Relaxed crystal structures

Bi3Ir3O11 (Pn-3), relaxed in r2SCAN:
{"group": "Pn-3", "origin": 2, "cell": {"a": 9.401}, "sites": [["Bi", "4b", 0, 0, 0], ["Bi", "8e", 0.3825, 0.3825, 0.3825], ["Ir", "12g", 0.0918, 0.75, 0.25], ["O", "8e", 0.1477, 0.1477, 0.1477], ["O", "12f", 0.6099, 0.25, 0.25], ["O", "24h", 0.0406, 0.084, 0.7561]]}

BiRuO4 (P-1), relaxed in r2SCAN:
{"group": "P-1", "cell": {"a": 7.482, "b": 5.511, "c": 7.558, "alpha": 89.79, "beta": 102.98, "gamma": 93.85}, "sites": [["Bi", "2i", 0.1842, 0.2031, 0.4018], ["Bi", "2i", 0.8686, 0.7346, 0.1063], ["Ru", "2i", 0.3359, 0.7217, 0.2044], ["Ru", "2i", 0.6722, 0.2534, 0.2939], ["O", "2i", 0.1091, 0.4942, 0.1782], ["O", "2i", 0.8917, 0.058, 0.3283], ["O", "2i", 0.1551, -0.0369, 0.1361], ["O", "2i", 0.827, 0.5369, 0.3644], ["O", "2i", 0.3215, 0.6509, 0.9515], ["O", "2i", 0.6727, 0.1844, 0.5478], ["O", "2i", 0.4609, 0.0559, 0.7844], ["O", "2i", 0.5483, 0.5768, 0.7174]]}

BiRuO5 (P1), relaxed in r2SCAN:
{"group": "P1", "cell": {"a": 5.691, "b": 5.891, "c": 8.408, "alpha": 110.37, "beta": 90.02, "gamma": 115.4}, "sites": [["Bi", "1a", 0, 0, 0], ["Bi", "1a", 0.4081, 0.7875, 0.6547], ["Ru", "1a", 0.3937, 0.6414, 0.0695], ["Ru", "1a", 0.7661, 0.3521, 0.5935], ["O", "1a", 0.058, 0.3655, 0.513], ["O", "1a", 0.0459, 0.7511, 0.7619], ["O", "1a", 0.2333, 0.3373, 0.8866], ["O", "1a", 0.2497, 0.4726, 0.2087], ["O", "1a", 0.265, 0.8757, 0.1252], ["O", "1a", 0.551, 0.0122, 0.4537], ["O", "1a", 0.6049, 0.5096, 0.5284], ["O", "1a", 0.581, 0.8281, 0.8936], ["O", "1a", 0.7018, 0.27, 0.7756], ["O", "1a", 0.7299, 0.7537, 0.1462]]}

Gd3Bi2O8 (Cm), relaxed in r2SCAN:
{"group": "Cm", "cell": {"a": 13.106, "b": 3.735, "c": 9.614, "beta": 120.55}, "sites": [["Gd", "2a", 0, 0, 0], ["Gd", "2a", 0.1675, 0, 0.7516], ["Gd", "2a", 0.5544, 0, 0.374], ["Bi", "2a", 0.3813, 0, 0.6203], ["Bi", "2a", 0.7773, 0, 0.1812], ["O", "2a", 0.1714, 0, 0.5049], ["O", "2a", 0.1973, 0, 0.0166], ["O", "2a", 0.3558, 0, 0.3378], ["O", "2a", 0.3719, 0, 0.8584], ["O", "2a", 0.5814, 0, 0.6367], ["O", "2a", 0.6045, 0, 0.1678], ["O", "2a", 0.9485, 0, 0.1954], ["O", "2a", 0.9749, 0, 0.7411]]}

Bi2RuO6 (P42/mnm), relaxed in r2SCAN:
{"group": "P4_2/mnm", "cell": {"a": 4.973, "c": 10.072}, "sites": [["Bi", "4e", 0, 0, 0.3338], ["Ru", "2a", 0, 0, 0], ["O", "4f", 0.2779, 0.2779, 0], ["O", "8j", 0.318, 0.318, 0.3528]]}

Bi3Ru3O11 (Pn-3), relaxed in r2SCAN:
{"group": "Pn-3", "origin": 2, "cell": {"a": 9.312}, "sites": [["Bi", "4b", 0, 0, 0], ["Bi", "8e", 0.3837, 0.3837, 0.3837], ["Ru", "12g", 0.113, 0.75, 0.25], ["O", "8e", 0.1475, 0.1475, 0.1475], ["O", "12f", 0.59, 0.25, 0.25], ["O", "24h", 0.0364, 0.1002, 0.7561]]}

BiSbO4 (P21/c), relaxed in r2SCAN:
{"group": "P2_1/c", "cell": {"a": 7.667, "b": 5.547, "c": 7.74, "beta": 101.08}, "sites": [["Bi", "4e", 0.1532, 0.2194, 0.3819], ["Sb", "4e", 0.3356, 0.7353, 0.2027], ["O", "4e", 0.1133, 0.533, 0.181], ["O", "4e", 0.1743, 0.0052, 0.1395], ["O", "4e", 0.3287, 0.654, 0.9505], ["O", "4e", 0.4415, 0.082, 0.7895]]}
